Relaxed structures: YCu3Al2

One point defect at a time was put into YCu3Al2: Cu vacancy (8-fold site); Y-on-Cu antisite (12-fold site). The perfect cell has 36 atoms. Its lattice was held, and the atoms relaxed.

A neutral Cu vacancy (8-fold site) in YCu3Al2 (Cmmm), 36-atom cell, relaxed in r2SCAN:
{"group": "Cmmm", "cell": {"a": 8.746, "b": 15.715, "c": 8.205}, "sites": [["Al", "4e", 0.25, 0.25, 0], ["Al", "4f", 0.25, 0.25, 0.5], ["Al", "8p", 0.2483, 0.0835, 0], ["Al", "8q", 0.2495, 0.0828, 0.5], ["Cu", "2a", 0, 0, 0], ["Cu", "4i", 0, 0.3352, 0], ["Cu", "4j", 0, 0.3337, 0.5], ["Cu", "8o", 0.1582, 0, 0.2538], ["Cu", "16r", 0.1644, 0.3345, 0.2505], ["Y", "4l", 0, 0.5, 0.2494], ["Y", "8n", 0, 0.1695, 0.2453]]}

A neutral Cu vacancy (8-fold site) in YCu3Al2 (Cmmm), 36-atom cell, relaxed in PBEsol:
{"group": "Cmmm", "cell": {"a": 8.665, "b": 15.668, "c": 8.178}, "sites": [["Al", "4e", 0.25, 0.25, 0], ["Al", "4f", 0.25, 0.25, 0.5], ["Al", "8p", 0.2481, 0.0834, 0], ["Al", "8q", 0.2453, 0.0828, 0.5], ["Cu", "2a", 0, 0, 0], ["Cu", "4i", 0, 0.3353, 0], ["Cu", "4j", 0, 0.3348, 0.5], ["Cu", "8o", 0.1565, 0, 0.2537], ["Cu", "16r", 0.1636, 0.3348, 0.2507], ["Y", "4l", 0, 0.5, 0.2507], ["Y", "8n", 0, 0.1699, 0.2451]]}

A neutral Y-on-Cu antisite (12-fold site) in YCu3Al2 (Cmmm), 36-atom cell, relaxed in r2SCAN:
{"group": "Amm2", "cell": {"a": 8.205, "b": 15.715, "c": 8.746}, "sites": [["Al", "8f", 0.2468, 0.0831, 0.9141], ["Al", "8f", 0.2491, 0.249, 0.9191], ["Al", "8f", 0.2683, 0.0858, 0.4314], ["Cu", "2a", 0, 0, 0.9907], ["Cu", "2b", 0.5, 0, 0.3346], ["Cu", "2b", 0.5, 0, 0.9874], ["Cu", "4c", 0.273, 0, 0.1591], ["Cu", "4d", 0, 0.1622, 0.4974], ["Cu", "4d", 0, 0.1656, 0.8278], ["Cu", "4e", 0.5, 0.1676, 0.8312], ["Cu", "4e", 0.5, 0.1725, 0.5099], ["Cu", "8f", 0.2494, 0.1718, 0.6695], ["Y", "2a", 0, 0, 0.3049], ["Y", "2a", 0, 0, 0.663], ["Y", "2b", 0.5, 0, 0.6743], ["Y", "4d", 0, 0.1761, 0.1612], ["Y", "4e", 0.5, 0.1644, 0.1677]]}

A neutral Y-on-Cu antisite (12-fold site) in YCu3Al2 (Cmmm), 36-atom cell, relaxed in PBEsol:
{"group": "Amm2", "cell": {"a": 8.178, "b": 15.668, "c": 8.665}, "sites": [["Al", "8f", 0.247, 0.083, 0.9132], ["Al", "8f", 0.2486, 0.249, 0.9191], ["Al", "8f", 0.2688, 0.0857, 0.431], ["Cu", "2a", 0, 0, 0.9923], ["Cu", "2b", 0.5, 0, 0.3327], ["Cu", "2b", 0.5, 0, 0.9885], ["Cu", "4c", 0.2708, 0, 0.1593], ["Cu", "4d", 0, 0.1625, 0.4992], ["Cu", "4d", 0, 0.1658, 0.8269], ["Cu", "4e", 0.5, 0.1679, 0.8303], ["Cu", "4e", 0.5, 0.1731, 0.5106], ["Cu", "8f", 0.2493, 0.172, 0.6693], ["Y", "2a", 0, 0, 0.3083], ["Y", "2a", 0, 0, 0.6633], ["Y", "2b", 0.5, 0, 0.6739], ["Y", "4d", 0, 0.1749, 0.1617], ["Y", "4e", 0.5, 0.1643, 0.1673]]}
